Relaxed structures from a DFT study of gaseous In(MeCp)Me2; name: dimethyl(methylcyclopentadienyl)indium

They can include metastable forms and fragments. An ion may have rearranged or come apart. Learned potentials proposed many of the starting structures.

The neutral form of In(MeCp)Me2 (8 C, 13 H and 1 In atoms, singlet), relaxed in ωB97X-D3(BJ):
22
pbc="F F F"
In -0.788 -0.963 -0.448
C 0.663 0.844 -0.948
C 0.864 1.352 0.365
C 0.252 2.605 0.929
C 1.703 0.449 1.052
C 2.036 -0.618 0.199
C 1.408 -0.405 -1.058
H 0.22 1.391 -1.784
H -0.24 3.198 0.143
H 1.018 3.239 1.402
H -0.503 2.378 1.701
H 1.995 0.538 2.101
H 2.668 -1.473 0.45
H 1.622 -0.933 -1.989
C -1.19 -1.189 1.631
H -0.391 -1.774 2.107
H -2.152 -1.698 1.793
H -1.221 -0.201 2.112
C -1.849 -1.596 -2.202
H -2.919 -1.349 -2.13
H -1.763 -2.687 -2.329
H -1.434 -1.11 -3.098

The cation of In(MeCp)Me2 (8 C, 13 H and 1 In atoms, charge +1, doublet), relaxed in ωB97X-D3(BJ):
22
pbc="F F F"
In -1.254 -0.634 -0.646
C 0.389 1.574 0.29
C 1.185 0.536 0.916
C 1.521 0.436 2.357
C 1.651 -0.352 -0.136
C 1.224 0.154 -1.346
C 0.428 1.377 -1.077
H -0.087 2.404 0.816
H 0.749 0.897 2.99
H 2.464 0.982 2.546
H 1.687 -0.606 2.666
H 2.283 -1.228 0.019
H 1.468 -0.232 -2.338
H -0.001 2.027 -1.843
C -1.405 -1.313 1.335
H -0.527 -1.917 1.6
H -2.308 -1.933 1.426
H -1.485 -0.461 2.024
C -1.905 -0.453 -2.638
H -2.685 -1.203 -2.838
H -1.067 -0.605 -3.332
H -2.326 0.551 -2.791

The anion of In(MeCp)Me2 (8 C, 13 H and 1 In atoms, charge -1, doublet), relaxed in ωB97X-D3(BJ):
22
pbc="F F F"
In -0.503 -1.856 -0.42
C 0.634 0.753 -0.858
C 0.917 1.29 0.401
C 0.241 2.476 1.037
C 1.89 0.451 1.028
C 2.197 -0.605 0.167
C 1.394 -0.462 -1.017
H -0.067 1.165 -1.589
H -0.286 3.084 0.282
H 0.964 3.134 1.55
H -0.509 2.165 1.788
H 2.28 0.587 2.041
H 2.903 -1.417 0.358
H 1.595 -0.955 -1.974
C -1.325 -1.098 1.47
H -0.504 -0.682 2.075
H -1.829 -1.894 2.044
H -2.052 -0.294 1.262
C -1.813 -1.512 -2.181
H -2.309 -0.529 -2.082
H -2.593 -2.288 -2.268
H -1.225 -1.511 -3.114
